Relaxed structures from a DFT study of randomly placed Si atoms on Pt sites in PtSi (Pnma); 12.0 per 100 lattice sites, or 24% of the Pt sites

They can include metastable forms, forms that only their symmetry keeps from distorting, and reference structures, such as a clean host or a free molecule. Many lattices were held, and may come from another functional. Learned potentials proposed many of the starting structures, and made any amorphous part.

A periodic cell (76 Pt and 124 Si atoms), relaxed in PBEsol with the lattice free:
200
Lattice="-10.8333 -3.7625 -6.1875 -5.3996 7.3839 12.4212 0.0814 14.7128 -6.1389" pbc="T T T"
Si -9.427 8.094 -8.947
Si -9.736 11.891 -8.846
Si -9.761 4.461 -8.684
Si -7.923 10.201 -8.218
Pt -7.796 6.285 -7.977
Si -10.647 9.897 -7.9
Pt -10.799 2.463 -7.606
Si -5.287 13.689 -7.641
Pt -10.649 6.44 -7.504
Pt -5.299 9.967 -7.387
Si -7.093 8.311 -6.859
Si -6.902 11.882 -6.801
Si -12.39 8.069 -6.453
Si -12.347 11.835 -6.476
Si -9.743 -0.911 -6.038
Si -9.085 2.671 -5.873
Si -8.967 6.341 -5.752
Si -9.543 9.898 -5.822
Si -9.816 13.784 -5.771
Si -3.913 13.437 -5.673
Si -4.07 6.532 -5.569
Si -3.577 10.043 -5.614
Pt -11.09 -2.964 -5.068
Pt -10.761 1.005 -4.986
Si -8.28 11.928 -4.909
Pt -5.439 8.507 -4.763
Pt -5.293 11.621 -4.761
Si -8.557 -2.451 -4.659
Pt -10.661 7.983 -4.701
Si -8.078 8.247 -4.656
Si -8.223 0.789 -4.55
Si -10.971 4.389 -4.597
Si -8.212 4.467 -4.564
Pt -5.713 4.634 -4.617
Pt -10.631 11.77 -4.573
Pt -11.176 15.578 -4.562
Si -6.264 15.599 -4.579
Si -13.577 15.531 -4.49
Pt -2.624 8.291 -4.18
Pt -13.423 11.78 -4.205
Pt -2.586 11.895 -4.245
Si -11.967 -1.049 -3.941
Si -6.611 -0.984 -3.766
Si -12.26 2.537 -3.758
Si -6.58 2.499 -3.836
Si -6.776 13.425 -3.798
Si -1.039 13.677 -3.784
Si -7.037 10.223 -3.737
Si -0.894 10.104 -3.555
Si -6.386 6.633 -3.466
Si -11.664 9.912 -3.453
Si -11.72 13.576 -3.376
Si -11.7 6.31 -3.336
Si -9.826 0.852 -2.677
Si -4.472 0.886 -2.689
Si -9.348 4.635 -2.458
Si -4.446 4.779 -2.479
Si -4.417 8.415 -2.493
Si -4.374 11.822 -2.507
Si -9.689 8.18 -2.406
Si -14.812 15.515 -2.429
Si -3.768 15.548 -2.388
Si -9.409 15.607 -2.397
Si -9.541 11.896 -2.319
Si -8.116 -0.915 -1.779
Si -8.087 2.611 -1.76
Pt -2.685 2.806 -1.842
Pt -2.66 6.626 -1.767
Pt -13.409 9.994 -1.755
Si -10.993 -1.002 -1.69
Si -10.83 2.794 -1.747
Pt -13.416 6.517 -1.671
Pt -7.983 6.585 -1.682
Pt -2.555 10.081 -1.704
Pt -13.399 13.531 -1.678
Pt -5.562 2.763 -1.616
Pt -13.252 3.082 -1.579
Pt -8.017 9.996 -1.6
Pt -7.788 13.759 -1.592
Si -5.244 13.829 -1.583
Pt -2.264 13.72 -1.547
Pt -5.25 17.284 -1.213
Pt -10.642 13.841 -1.074
Pt -10.712 17.396 -1.063
Pt -10.667 6.311 -0.998
Pt -5.28 6.604 -1.007
Pt -10.717 9.991 -1.049
Pt -5.241 10.107 -0.922
Si -6.809 0.817 -0.707
Si -12.439 15.593 -0.674
Si -12.394 1.008 -0.586
Si -6.778 4.652 -0.617
Si -1.721 4.658 -0.601
Si -1.184 8.292 -0.544
Si -6.871 11.847 -0.508
Si -12.428 8.237 -0.355
Si -12.391 11.792 -0.387
Si -2.145 0.885 -0.33
Si -6.984 8.311 -0.255
Si -6.991 15.696 -0.342
Si -12.411 4.791 -0.188
Si -4.097 2.91 0.315
Si -9.801 2.646 0.369
Si -3.915 13.745 0.529
Si -14.423 10.08 0.635
Si -14.356 13.681 0.616
Si -8.924 13.847 0.637
Si -3.532 17.368 0.57
Si -14.483 17.532 0.563
Si -14.46 6.417 0.683
Si -8.871 6.467 0.69
Si -3.546 6.556 0.664
Si -8.965 10.024 0.693
Si -3.528 10.18 0.715
Si -8.972 17.494 0.735
Pt -16.123 15.389 1.241
Si -8.084 4.277 1.297
Pt -10.718 8.131 1.331
Pt -10.672 11.845 1.265
Pt -10.849 15.65 1.302
Si -8.744 0.838 1.433
Si -3.934 0.843 1.427
Pt -5.287 15.784 1.39
Pt -10.596 4.671 1.52
Pt -5.385 4.803 1.523
Pt -5.327 8.261 1.467
Pt -2.689 4.392 1.641
Pt -5.454 11.908 1.587
Si -13.41 15.699 1.573
Si -7.915 11.965 1.656
Pt -13.468 8.258 1.993
Pt -13.426 11.896 2.028
Pt -2.648 12.07 2.023
Pt -8 15.645 2.046
Pt -13.457 4.604 2.056
Pt -2.663 8.42 2.103
Pt -7.983 19.357 2.089
Pt -8.026 8.278 2.16
Si -11.688 10.051 2.521
Si -11.681 13.694 2.473
Si -11.633 17.543 2.59
Si -6.623 2.973 2.683
Si -11.732 2.873 2.769
Si -11.749 6.411 2.784
Si -6.354 6.496 2.833
Si -6.271 13.929 2.754
Si -6.221 17.565 2.757
Si -6.368 10.028 2.882
Si -15.324 8.025 3.523
Si -9.329 11.979 3.512
Si -15.332 4.37 3.63
Si -9.797 15.645 3.615
Si -4.342 4.517 3.727
Si -9.825 8.119 3.716
Si -4.31 15.645 3.727
Si -9.78 19.179 3.664
Si -9.643 4.62 3.795
Si -4.368 8.281 3.828
Si -4.368 11.956 3.8
Pt -13.504 2.91 4.428
Pt -13.571 6.433 4.384
Pt -13.328 10.084 4.367
Pt -7.966 17.529 4.447
Pt -2.57 2.838 4.457
Pt -8.058 6.484 4.535
Pt -8.033 13.974 4.527
Pt -8.098 2.881 4.614
Si -10.587 10.118 4.68
Pt -8.126 10.122 4.668
Si -10.604 13.7 4.698
Pt -5.298 20.916 5.028
Pt -5.266 6.339 5.111
Pt -10.806 6.367 5.132
Pt -5.316 10.088 5.135
Pt -5.282 13.842 5.069
Pt -5.286 17.446 5.084
Si -11.995 11.812 5.567
Si -12.575 8.197 5.714
Si -12.544 4.643 5.798
Si -6.997 4.64 5.83
Si -7.089 8.289 5.849
Si -7.25 12.075 5.77
Si -7.07 19.33 5.779
Si -7.05 15.709 5.855
Si -9.001 6.436 6.847
Si -3.529 6.577 6.768
Si -9.344 10.16 6.917
Pt -5.401 12.035 7.296
Pt -10.759 4.598 7.448
Pt -10.733 8.155 7.402
Pt -5.329 8.242 7.446
Pt -5.309 15.646 7.516
Pt -5.351 4.647 7.575
Pt -8.206 12.095 8.112
Pt -8.02 8.3 8.213
Si -6.506 10.248 8.515
Si -6.404 13.799 8.76
Si -6.363 6.437 8.877
Pt -8.139 6.464 10.633
Si -5.698 9.899 10.751
